Relaxed structures: P4/mcc NbTe4(100) on P6/mmm LaZn5(10-10)

3 cells of NbTe4(100) on 6 of LaZn5(10-10), with [001] along [1-213]; the film is strained by +4.6% and −4.2% in the plane and −0.2% along its normal. The learned potential PET-MAD placed the film on the substrate, for up to three pairs of terminations. DFT then relaxed up to 6 Å on each side of the interface, with the rest of the substrate held and the rest of the film rigid, and the same atoms of each slab alone.

The interface (18 La, 12 Nb, 48 Te and 90 Zn atoms), relaxed in r2SCAN+rVV10:
168
Lattice="4.1829 5.4098 0 -16.7317 10.8196 0 0 0 38.4" pbc="T T F"
Zn -4.192 5.402 6.622
Zn -0.009 5.402 6.622
Zn 4.174 5.402 6.622
Zn -12.558 10.812 6.622
Zn -8.375 10.812 6.622
Zn -4.192 10.812 6.622
Zn -6.28 4.118 7.394
Zn -2.097 4.118 7.394
Zn 2.086 4.118 7.394
Zn -6.282 6.692 7.39
Zn -2.099 6.692 7.39
Zn 2.084 6.692 7.39
Zn -14.646 9.528 7.394
Zn -10.463 9.528 7.394
Zn -6.28 9.527 7.394
Zn -14.647 12.102 7.39
Zn -10.464 12.102 7.39
Zn -6.282 12.102 7.39
Zn -0.006 2.699 7.725
Zn -8.372 8.109 7.725
Zn -4.189 8.109 7.725
Zn -0.006 8.109 7.725
Zn -12.555 13.518 7.725
Zn -8.372 13.518 7.725
Zn -2.093 2.702 9.567
Zn 2.09 2.702 9.567
La -8.364 5.408 9.604
La -4.181 5.408 9.604
La 0.002 5.408 9.604
Zn -10.459 8.112 9.567
Zn -6.276 8.112 9.567
Zn -2.093 8.112 9.567
La -16.73 10.818 9.604
La -12.547 10.818 9.604
La -8.364 10.818 9.604
Zn -10.459 13.522 9.567
Zn 0 2.702 11.137
Zn -8.366 8.112 11.137
Zn -4.183 8.112 11.137
Zn -0.001 8.112 11.137
Zn -12.549 13.522 11.137
Zn -8.366 13.522 11.137
Zn -2.091 1.352 11.878
Zn -6.274 4.057 11.878
Zn -2.091 4.057 11.878
Zn 2.091 4.057 11.878
Zn -10.457 6.762 11.878
Zn -6.274 6.762 11.878
Zn -2.091 6.762 11.878
Zn -14.64 9.467 11.878
Zn -10.457 9.467 11.878
Zn -6.274 9.467 11.878
Zn -14.64 12.172 11.878
Zn -10.457 12.172 11.878
Zn 0 0 12.659
Zn -8.366 5.41 12.659
Zn -4.183 5.41 12.659
Zn 0 5.41 12.659
Zn -12.549 10.82 12.659
Zn -8.366 10.82 12.659
La -0.041 2.679 14.202
Zn 2.077 5.346 14.209
Zn -6.242 5.412 14.245
Zn -2.13 5.388 14.229
La -8.323 8.146 14.199
La -4.173 8.134 14.226
La -0.024 8.111 14.169
Zn -14.63 10.787 14.22
Zn -10.459 10.846 14.225
Zn -6.245 10.828 14.228
La -12.541 13.5 14.211
La -12.536 8.12 14.251
Zn -0.05 5.377 15.74
Zn -4.197 5.398 15.844
Zn -8.313 5.466 15.762
Zn -8.319 10.828 15.795
Zn -12.573 16.191 15.816
Zn -12.502 10.821 15.93
Zn -14.625 12.12 16.447
Zn -2.132 3.99 16.524
Zn 2.024 3.992 16.484
Zn 2.02 6.633 16.522
Zn -6.256 6.761 16.543
Zn -10.404 6.87 16.515
Zn -14.649 9.488 16.522
Zn -10.401 9.509 16.513
Zn -6.237 4.045 16.627
Zn -2.102 6.634 16.619
Zn -6.178 9.583 16.581
Zn -10.385 12.173 16.633
Zn -0.024 7.973 17.198
Zn -0.059 2.452 17.266
Zn -4.144 8.013 17.264
Zn -8.316 8.223 17.336
Zn -12.518 13.515 17.309
Zn -12.514 8.366 17.44
Zn -14.683 13.346 18.574
Zn -2.137 2.614 18.703
Zn -6.293 8.184 18.729
Zn -2.024 7.99 18.794
Zn -10.464 13.645 18.819
La -8.149 5.464 18.912
Zn -10.368 8.22 18.88
La -8.152 11.013 18.9
La -0.075 5.058 18.951
La 3.811 5.321 19.056
La -4.127 5.203 19.231
La -12.598 10.996 19.239
Te -4.225 8.101 20.344
Te 0.017 7.754 20.563
Te -10.133 9.95 20.896
Te 1.985 3.351 20.997
Te -14.986 10.069 21.094
Te -5.959 11.821 21.098
Te -1.767 5.127 21.823
Te -6.225 4.938 22.086
Te -0.838 1.286 22.297
Te -7.191 8.487 22.37
Te -12.192 12.287 22.451
Te -8.419 13.524 22.552
Nb -1.578 7.747 23.232
Nb -9.845 8.286 23.34
Nb -14.896 12.196 23.334
Nb -12.787 14.926 23.313
Nb -3.878 4.955 23.527
Nb -7.51 11.059 23.475
Te -4.299 7.658 23.936
Te 1.21 4.034 24.103
Te -3.15 2.34 24.178
Te -4.864 11.105 24.242
Te -10.279 10.906 24.307
Te -14.318 9.569 24.414
Te 0.012 0.608 25.448
Te -5.682 4.147 25.539
Te -1.985 5.805 25.491
Te -7.901 9.064 25.452
Te -13.176 13.012 25.52
Te -11.463 7.562 25.617
Te -4.114 2.931 27.623
Te 1.916 3.29 27.622
Te -9.691 6.537 27.623
Te -3.662 6.896 27.622
Te -15.268 10.144 27.623
Te -9.239 10.503 27.622
Te -1.097 1.249 28.879
Te -6.674 4.856 28.879
Te -1.096 4.976 28.884
Te -12.251 8.462 28.879
Te -6.673 8.583 28.884
Te -12.251 12.189 28.884
Nb -3.886 4.919 29.736
Nb -1.795 7.625 29.73
Nb -9.463 8.525 29.736
Nb -7.372 11.231 29.73
Nb -15.041 12.132 29.736
Nb -12.95 14.838 29.73
Te -3.253 2.348 30.858
Te 1.05 3.879 30.857
Te -8.83 5.955 30.858
Te -4.527 7.486 30.857
Te -14.407 9.562 30.858
Te -10.104 11.092 30.857
Te -2.341 5.901 31.948
Te -7.918 9.507 31.948
Te -13.496 13.114 31.948
Te 0.146 0.324 31.951
Te -5.431 3.931 31.951
Te -11.009 7.537 31.951

The strained slab of P4/mcc NbTe4(100) alone (12 Nb and 48 Te atoms), relaxed in r2SCAN+rVV10:
60
Lattice="4.1829 5.4098 0 -16.7317 10.8196 0 0 0 24" pbc="T T F"
Te 2.268 3.023 6.648
Te -4.397 3.174 6.648
Te -3.309 6.63 6.648
Te -9.974 6.781 6.648
Te -8.886 10.236 6.648
Te -15.551 10.387 6.648
Te -1.012 1.158 7.732
Te -6.59 4.765 7.732
Te -1.115 5.04 7.73
Te -12.167 8.371 7.732
Te -6.692 8.647 7.73
Te -12.27 12.253 7.73
Nb -3.853 4.901 8.84
Nb -1.761 7.606 8.839
Nb -9.43 8.508 8.84
Nb -7.339 11.213 8.839
Nb -15.007 12.114 8.84
Nb -12.916 14.82 8.839
Te -3.129 2.25 9.698
Te 1.001 3.947 9.698
Te -8.707 5.857 9.698
Te -4.577 7.554 9.698
Te -14.284 9.463 9.698
Te -10.154 11.16 9.698
Te -0.1 0.536 10.97
Te -5.677 4.142 10.97
Te -2.026 5.662 10.968
Te -11.254 7.749 10.97
Te -7.603 9.268 10.968
Te -13.181 12.875 10.968
Te -4.08 2.916 13.039
Te 1.95 3.275 13.038
Te -9.657 6.522 13.039
Te -3.628 6.881 13.038
Te -15.234 10.129 13.039
Te -9.205 10.488 13.038
Te -1.063 1.234 14.295
Te -6.64 4.841 14.295
Te -1.062 4.962 14.3
Te -12.217 8.448 14.295
Te -6.64 8.568 14.3
Te -12.217 12.175 14.3
Nb -1.761 7.61 15.145
Nb -7.339 11.217 15.145
Nb -12.916 14.823 15.145
Nb -3.852 4.904 15.152
Nb -9.43 8.511 15.152
Nb -15.007 12.117 15.152
Te -3.219 2.334 16.274
Te 1.084 3.864 16.273
Te -8.796 5.94 16.274
Te -4.493 7.471 16.273
Te -14.373 9.547 16.274
Te -10.071 11.077 16.273
Te 0.18 0.309 17.367
Te -5.397 3.916 17.367
Te -2.307 5.886 17.364
Te -10.975 7.522 17.367
Te -7.885 9.493 17.364
Te -13.462 13.099 17.364

The interface (18 La, 12 Nb, 48 Te and 90 Zn atoms), relaxed in r2SCAN+rVV10:
168
Lattice="4.1829 5.4098 0 -16.7317 10.8196 0 0 0 38.4" pbc="T T F"
Zn -6.28 4.127 6.636
Zn -2.097 4.127 6.636
Zn 2.086 4.127 6.636
Zn -6.279 6.687 6.633
Zn -2.096 6.687 6.633
Zn 2.087 6.687 6.633
Zn -14.646 9.537 6.636
Zn -10.463 9.537 6.636
Zn -6.28 9.537 6.636
Zn -14.645 12.097 6.633
Zn -10.462 12.097 6.633
Zn -6.279 12.097 6.633
Zn -0.006 2.7 6.986
Zn -8.372 8.11 6.986
Zn -4.189 8.11 6.986
Zn -0.006 8.11 6.986
Zn -12.555 13.519 6.986
Zn -8.372 13.519 6.986
La -4.182 5.407 8.646
La 0 5.407 8.646
La -12.548 10.817 8.646
La -8.365 10.817 8.646
La -4.182 10.817 8.646
La -12.548 16.227 8.646
Zn -2.094 2.702 8.807
Zn 2.089 2.702 8.807
Zn -10.46 8.112 8.807
Zn -6.277 8.112 8.807
Zn -2.094 8.112 8.807
Zn -10.46 13.522 8.807
Zn -0.002 2.702 10.274
Zn -8.368 8.111 10.274
Zn -4.185 8.111 10.274
Zn -0.002 8.111 10.274
Zn -12.551 13.521 10.274
Zn -8.368 13.521 10.274
Zn -6.275 4.071 11.041
Zn -2.092 4.071 11.041
Zn 2.091 4.071 11.041
Zn -6.276 6.751 11.048
Zn -2.093 6.751 11.048
Zn 2.09 6.751 11.048
Zn -14.641 9.48 11.041
Zn -10.458 9.48 11.041
Zn -6.275 9.48 11.041
Zn -14.642 12.161 11.048
Zn -10.459 12.161 11.048
Zn -6.276 12.161 11.048
Zn 0 0 11.787
Zn -8.366 5.41 11.787
Zn -4.183 5.41 11.787
Zn 0 5.41 11.787
Zn -12.549 10.82 11.787
Zn -8.366 10.82 11.787
La -4.183 2.705 13.349
La 0 2.705 13.349
Zn -6.274 5.41 13.349
Zn -2.091 5.41 13.349
Zn 2.091 5.41 13.349
La -12.549 8.115 13.349
La -8.366 8.115 13.349
La -4.183 8.115 13.349
Zn -14.64 10.82 13.349
Zn -10.457 10.82 13.349
Zn -6.274 10.82 13.349
La -12.549 13.524 13.349
Zn -4.2 5.41 14.915
Zn -12.531 10.812 14.933
Zn -8.37 10.824 14.873
Zn -4.22 10.806 14.928
Zn 0.005 5.404 14.951
Zn -16.707 10.843 14.992
Zn -2.114 9.444 15.615
Zn -2.124 4.075 15.714
Zn 2.118 4.121 15.745
Zn -6.322 6.679 15.697
Zn -2.107 6.712 15.726
Zn -6.302 9.448 15.736
Zn -10.42 9.51 15.699
Zn -6.288 12.135 15.673
Zn -10.451 12.216 15.706
Zn 2.091 6.76 15.754
Zn -14.619 9.52 15.756
Zn -14.593 12.168 15.762
Zn 0.041 2.747 16.401
Zn -4.268 8.004 16.446
Zn -0.017 8.07 16.381
Zn -12.534 8.172 16.417
Zn -8.398 8.026 16.453
Zn -12.503 13.652 16.52
Zn -2.173 8.123 17.82
Zn -2.042 2.819 17.943
Zn -10.473 8.114 17.928
Zn -6.35 7.955 17.958
La -8.292 10.827 17.989
Zn -14.598 13.495 17.952
La -4.243 5.294 18.109
La -4.155 10.657 18.114
La -12.434 10.82 18.09
Zn -10.36 13.47 18.056
La -0.114 0.216 18.215
La -0.024 5.389 18.159
Zn -8.478 7.975 19.643
Zn -12.428 13.515 19.605
Zn -12.449 8.069 19.771
Te -3.831 2.555 20.022
Zn -2.154 8.984 20.086
Te -14.66 9.967 20.13
Zn -1.066 3.153 20.232
Te 1.965 3.996 20.283
Zn -6.263 6.949 20.272
Te -10.127 9.941 20.395
Te -6.212 11.427 20.44
Te -3.649 6.744 20.918
Te -0.558 1.202 22.007
Te -12.5 12.384 22.062
Te -6.599 4.909 22.316
Te -1.264 5.097 22.297
Te -7.055 8.64 22.392
Te -12.439 8.347 22.502
Nb -13.252 14.798 23.286
Nb -3.907 5.244 23.41
Nb -2.157 7.634 23.354
Nb -9.714 8.621 23.367
Nb -7.437 11.28 23.399
Nb -14.941 12.452 23.435
Te -3.563 2.522 23.838
Te -14.674 9.705 24.058
Te -10.181 11.197 24.063
Te 0.839 4.138 24.157
Te -9.027 6.037 24.172
Te -4.751 7.689 24.385
Te -0.166 0.621 25.378
Te -5.791 4.225 25.448
Te -7.885 9.368 25.509
Te -2.176 5.819 25.558
Te -11.472 7.836 25.55
Te -13.265 13.09 25.559
Te -4.263 3.051 27.587
Te 1.766 3.41 27.586
Te -9.841 6.658 27.587
Te -3.812 7.017 27.586
Te -15.418 10.265 27.587
Te -9.389 10.624 27.586
Te -1.247 1.37 28.843
Te -6.824 4.977 28.843
Te -1.246 5.097 28.848
Te -12.401 8.583 28.843
Te -6.823 8.704 28.848
Te -12.401 12.31 28.848
Nb -4.036 5.04 29.7
Nb -1.945 7.746 29.694
Nb -9.614 8.646 29.7
Nb -7.523 11.352 29.694
Nb -15.191 12.253 29.7
Nb -13.1 14.959 29.694
Te -3.403 2.469 30.822
Te 0.9 4 30.821
Te -8.98 6.076 30.822
Te -4.677 7.606 30.821
Te -14.557 9.682 30.822
Te -10.255 11.213 30.821
Te -0.004 0.445 31.915
Te -5.581 4.051 31.915
Te -2.491 6.022 31.912
Te -11.159 7.658 31.915
Te -8.069 9.628 31.912
Te -13.646 13.235 31.912

The interface (18 La, 12 Nb, 48 Te and 90 Zn atoms), relaxed in r2SCAN+rVV10:
168
Lattice="4.1829 5.4098 0 -16.7317 10.8196 0 0 0 38.4" pbc="T T F"
La -0.002 2.705 6.801
La -8.368 8.115 6.801
La -4.185 8.115 6.801
La -0.002 8.115 6.801
La -12.551 13.525 6.801
La -8.368 13.525 6.801
Zn -6.278 5.41 6.89
Zn -2.095 5.41 6.89
Zn 2.088 5.41 6.89
Zn -14.644 10.82 6.89
Zn -10.461 10.82 6.89
Zn -6.278 10.82 6.89
Zn -0.004 0.002 8.34
Zn -8.37 5.412 8.34
Zn -4.187 5.412 8.34
Zn -0.004 5.412 8.34
Zn -12.553 10.821 8.34
Zn -8.37 10.821 8.34
Zn -2.095 1.387 9.113
Zn -2.095 4.02 9.109
Zn 2.088 4.02 9.109
Zn -10.461 6.797 9.113
Zn -6.278 6.797 9.113
Zn -2.095 6.797 9.113
Zn -10.461 9.43 9.109
Zn -6.278 9.43 9.109
Zn -2.095 9.43 9.109
Zn -14.644 12.207 9.113
Zn -10.461 12.207 9.113
Zn -10.46 14.84 9.109
Zn -0.003 2.704 9.898
Zn -8.369 8.114 9.898
Zn -4.186 8.114 9.898
Zn -0.003 8.114 9.898
Zn -12.552 13.523 9.898
Zn -8.369 13.523 9.898
La 0.002 0 11.429
Zn -2.094 2.702 11.436
Zn 2.089 2.702 11.436
La -8.364 5.41 11.429
La -4.181 5.41 11.429
La 0.002 5.41 11.429
Zn -10.46 8.112 11.436
Zn -6.277 8.112 11.436
Zn -2.094 8.112 11.436
La -12.547 10.82 11.429
La -8.364 10.82 11.429
Zn -10.46 13.521 11.436
Zn -4.183 2.705 12.954
Zn 0 2.705 12.954
Zn -12.549 8.115 12.954
Zn -8.366 8.115 12.954
Zn -4.183 8.115 12.954
Zn -12.549 13.524 12.954
Zn -2.091 1.352 13.735
Zn -6.274 4.057 13.735
Zn -2.091 4.057 13.735
Zn 2.091 4.057 13.735
Zn -10.457 6.762 13.735
Zn -6.274 6.762 13.735
Zn -2.091 6.762 13.735
Zn -14.64 9.467 13.735
Zn -10.457 9.467 13.735
Zn -6.274 9.467 13.735
Zn -14.64 12.172 13.735
Zn -10.457 12.172 13.735
Zn -8.361 5.411 14.496
Zn -4.184 5.378 14.524
Zn -0.003 5.455 14.523
Zn -8.376 10.801 14.509
Zn -12.539 10.863 14.521
Zn -12.543 16.208 14.524
La 0.013 2.719 16.038
La -12.555 8.143 15.984
La -4.174 8.109 15.998
Zn -6.273 10.792 15.995
Zn -6.285 5.408 16.067
Zn 2.1 5.424 16.064
Zn -2.089 5.464 16.058
La -8.372 8.088 16.105
Zn -14.626 10.79 16.056
Zn -10.458 10.826 16.091
La -0.021 8.124 16.195
La -12.508 13.53 16.178
Zn -8.36 10.875 17.622
Zn -4.242 10.75 17.722
Zn -4.131 5.482 17.759
Zn -12.551 10.761 17.782
Zn -0.023 5.402 17.918
Zn -16.673 10.857 17.903
Zn -2.101 1.416 18.207
Zn -2.076 4.019 18.185
Zn 2.134 4.029 18.189
Zn -6.234 6.875 18.168
Zn -10.391 9.333 18.24
Zn -6.247 12.143 18.198
Zn -14.603 12.227 18.195
Zn -6.236 4.088 18.345
Zn -2.066 6.89 18.397
Zn -6.471 9.432 18.357
Zn -10.491 12.178 18.377
Zn -10.45 14.787 18.365
Zn -8.273 13.326 18.926
Zn -4.309 8.394 18.951
Zn 0.054 2.726 19.065
Zn -8.407 7.762 19.315
Zn -4.138 2.903 19.368
Zn -12.541 13.415 19.367
Te -7.009 5.594 20.614
Te -9.451 10.858 20.627
Te -1.773 1.963 20.887
Te 1.987 3.618 20.881
Te -3.442 7.121 20.966
Te -12.967 9.321 20.974
Te -10.287 7.425 21.992
Te -6.075 9.015 21.982
Te -4.724 3.755 22.163
Te -0.514 5.4 22.217
Te -15.933 11.005 22.2
Te -11.71 12.659 22.152
Nb -5.34 6.434 22.995
Nb -3.329 9.053 23.038
Nb -11.06 9.998 23.009
Nb -8.913 12.775 23.023
Nb 0.146 2.789 23.105
Nb 2.244 5.497 23.136
Te -8.15 6.31 23.846
Te -8.245 10.126 23.838
Te -13.823 13.698 24.045
Te -2.593 2.698 24.067
Te -2.638 6.492 24.104
Te -13.78 9.925 24.091
Te -5.76 4.553 25.171
Te -11.314 8.103 25.162
Te -5.105 8.319 25.167
Te -10.653 11.882 25.17
Te -0.152 0.891 25.258
Te 0.457 4.693 25.255
Te -1.71 2.082 27.398
Te 2.021 3.526 27.399
Te -7.288 5.688 27.398
Te -3.557 7.133 27.399
Te -12.865 9.295 27.398
Te -9.134 10.739 27.399
Te -4.722 3.768 28.659
Te -0.54 5.451 28.655
Te -10.299 7.375 28.659
Te -6.117 9.058 28.655
Te -15.877 10.982 28.659
Te -11.694 12.664 28.655
Nb 0.156 2.811 29.505
Nb 2.248 5.514 29.511
Nb -5.421 6.417 29.505
Nb -3.329 9.121 29.511
Nb -10.998 10.024 29.505
Nb -8.906 12.727 29.511
Te -2.576 2.671 30.632
Te -8.153 6.278 30.632
Te -2.696 6.55 30.634
Te -13.73 9.884 30.632
Te -8.273 10.157 30.634
Te -13.85 13.764 30.634
Te -0.39 1.087 31.723
Te 0.703 4.526 31.727
Te -5.967 4.693 31.723
Te -4.875 8.133 31.727
Te -11.545 8.3 31.723
Te -10.452 11.739 31.727
